Relaxed surfaces of HfTiO4 (P-1)

Miller indices refer to the conventional cell with roughly a = 4.9 Å, b = 5.1 Å, c = 5.4 Å, alpha = 96.6°, beta = 93.7°, gamma = 93.2°. A slab's termination, or an adsorbate's site, needn't be the most stable one. Unless it was free, the lattice is the bulk crystal's, which may come from another functional.

A (001) slab (4 Hf, 16 O and 4 Ti atoms), relaxed in r2SCAN:
24
Lattice="4.8798 0 0 -0.3692 5.0075 0 0 0 24.8305" pbc="T T F"
O 1.151 2.492 7.58
O 3.273 4.771 7.6
Hf -0.033 1.196 8.478
Ti 2.237 3.662 8.552
O 0.868 4.842 9.212
O 3.388 2.286 9.348
O 0.912 2.193 10.22
O 3.086 4.605 10.246
Ti 2.115 0.828 10.831
Hf 4.34 3.282 11.217
O 0.548 4.962 11.895
O 3.349 1.654 11.96
O 0.741 2.452 12.891
O 3.174 4.151 12.951
Hf 4.628 0.823 13.63
Ti 1.975 3.277 14.016
O 3.178 1.913 14.632
O 0.641 4.515 14.599
O 0.706 1.826 15.5
O 2.859 4.276 15.633
Ti 1.86 0.45 16.294
Hf 4.127 2.916 16.369
O 0.456 4.347 17.245
O 2.946 1.618 17.271

A (001) slab with H added as an adsorbate (1 H, 4 Hf, 16 O and 4 Ti atoms, net moment 1 μB), relaxed in r2SCAN with the first 8 atoms held:
25
Lattice="4.8798 0 0 -0.3692 5.0075 0 0 0 24.8305" pbc="T T F"
O 0.943 2.153 6.383
O 2.999 4.516 6.379
Hf 4.6 0.834 7.325
Ti 1.977 3.339 7.328
O 3.277 2.145 8.119
O 0.657 4.511 8.111
O 0.853 2.03 8.966
O 3.062 4.597 8.962
Ti 2.148 0.816 9.596
Hf 4.399 3.32 9.958
O 3.336 1.675 10.705
O 0.615 4.946 10.714
O 0.703 2.488 11.656
O 3.256 4.125 11.665
Hf 4.589 0.812 12.246
Ti 1.942 3.323 12.831
O 3.35 1.877 13.514
O 0.528 4.693 13.522
O 1.169 2.425 14.635
O 3.002 4.554 14.684
Ti 2.535 1.34 15.204
Hf -0.044 3.813 15.29
H 2.465 4.091 15.359
O 1.453 0.089 16.218
O 3.579 2.388 16.184

A (001) slab with H added as an adsorbate (1 H, 4 Hf, 16 O and 4 Ti atoms, net moment 1 μB), relaxed in r2SCAN with the first 8 atoms held:
25
Lattice="4.8798 0 0 -0.3692 5.0075 0 0 0 24.8305" pbc="T T F"
O 0.943 2.153 6.383
O 2.999 4.516 6.379
Hf 4.6 0.834 7.325
Ti 1.977 3.339 7.328
O 3.277 2.145 8.119
O 0.657 4.511 8.111
O 0.853 2.03 8.966
O 3.062 4.597 8.962
Ti 2.143 0.809 9.627
Hf 4.402 3.317 9.925
O 3.287 1.728 10.725
O 0.631 4.908 10.732
O 0.642 2.427 11.641
O 3.254 4.236 11.604
Hf 4.545 0.817 12.399
Ti 1.946 3.353 12.586
O 3.212 2.148 13.363
O 0.799 4.681 13.402
O 3.812 0.085 14.432
O 0.905 2.241 14.526
H 0.296 1.608 14.951
Ti 2.658 1.445 15.14
Hf -0.006 4.006 15.22
O 1.531 0.233 16.123
O 3.625 2.606 16.088
